Relaxed surfaces of AgSO3 (P321)

Miller indices refer to the conventional cell with roughly a = 8.9 Å, c = 5.7 Å. A slab's termination, or an adsorbate's site, needn't be the most stable one. Unless it was free, the lattice is the bulk crystal's, which may come from another functional.

A (01-11) slab (18 Ag, 54 O and 18 S atoms), relaxed in r2SCAN+rVV10 with the first 43 atoms held:
90
Lattice="9.0774 0 0 -4.5387 9.9252 0 0 0 29.3905" pbc="T T F"
O 3.274 8.927 11.337
O 1.32 4.174 11.355
S 4.539 8.198 11.442
O -1.105 3.879 11.583
Ag 7.385 1.378 11.685
O 4.616 3.798 11.999
Ag 6.393 5.548 12.296
O 4.616 7.298 12.593
Ag -1.692 9.719 12.906
O -1.105 7.217 13.009
S 4.539 2.898 13.149
O 1.32 6.922 13.236
O 5.726 2.063 13.336
O 3.274 2.169 13.254
O 0.105 1.531 13.355
Ag 1.342 3.707 13.715
S 0 6.74 13.842
O -0.215 5.406 14.405
S 0 0.642 14.515
O 3.263 9.85 14.593
O 5.709 5.088 14.686
Ag 3.384 7.397 14.695
O -3.368 9.707 14.704
O 3.263 4.945 14.797
S 4.539 4.228 14.876
O -0.215 9.389 14.985
S 0 8.055 15.549
Ag 5.881 1.163 15.676
O 4.643 3.339 16.035
O 7.813 2.7 16.136
O 1.187 2.806 16.054
S 0 1.972 16.241
O 1.32 7.873 16.154
O -1.105 7.578 16.381
Ag -1.692 5.076 16.484
O 4.616 7.497 16.798
Ag -2.684 9.247 17.095
O 0.077 1.071 17.392
Ag 2.847 3.492 17.705
O 3.433 0.99 17.808
S 4.539 6.596 17.948
O 5.859 0.695 18.035
O 3.274 5.868 18.053
O 5.081 0.276 7.213
Ag 6.646 1.757 7.673
O -1 3.327 8.134
O -1.114 8.686 8.191
S 0.22 9.285 8.315
O 1.428 3.192 8.458
O 4.629 7.889 8.561
O 1.274 8.364 8.682
Ag -3.126 9.876 8.846
S 0.114 2.941 9.011
O -0.072 1.595 9.583
O 3.349 6.137 9.723
S 4.579 6.934 9.654
O 5.787 6.12 9.826
O 3.25 1.318 9.895
O 5.674 1.576 10.018
Ag 3.341 3.754 9.991
S 4.543 0.645 10.052
O -0.185 5.594 10.066
Ag -1.402 7.551 10.5
S 0.004 4.297 10.721
Ag 1.464 7.283 10.91
O 0.047 9.621 11.174
O -3.346 9.049 11.264
O 5.708 5.724 18.083
O -0.029 5.222 18.174
S 4.535 0.445 18.617
Ag 1.373 7.238 18.72
O -0.222 8.951 18.937
O -1.301 3.441 19.273
S -0.06 4.242 19.283
O 1.15 3.436 19.371
O -3.325 8.737 19.479
Ag 7.855 1.101 19.556
O 3.32 8.64 19.601
S 4.576 7.887 19.698
O 4.236 2.871 20.144
Ag 5.723 4.607 20.421
S 4.53 1.484 20.527
O 4.678 6.958 20.798
O 5.873 1.274 21.032
O -1.555 6.041 20.965
O 0.834 6.452 20.961
Ag -1.437 8.371 21.016
S -0.198 5.433 21.11
O 3.462 0.807 21.242
O -0.073 4.486 22.173
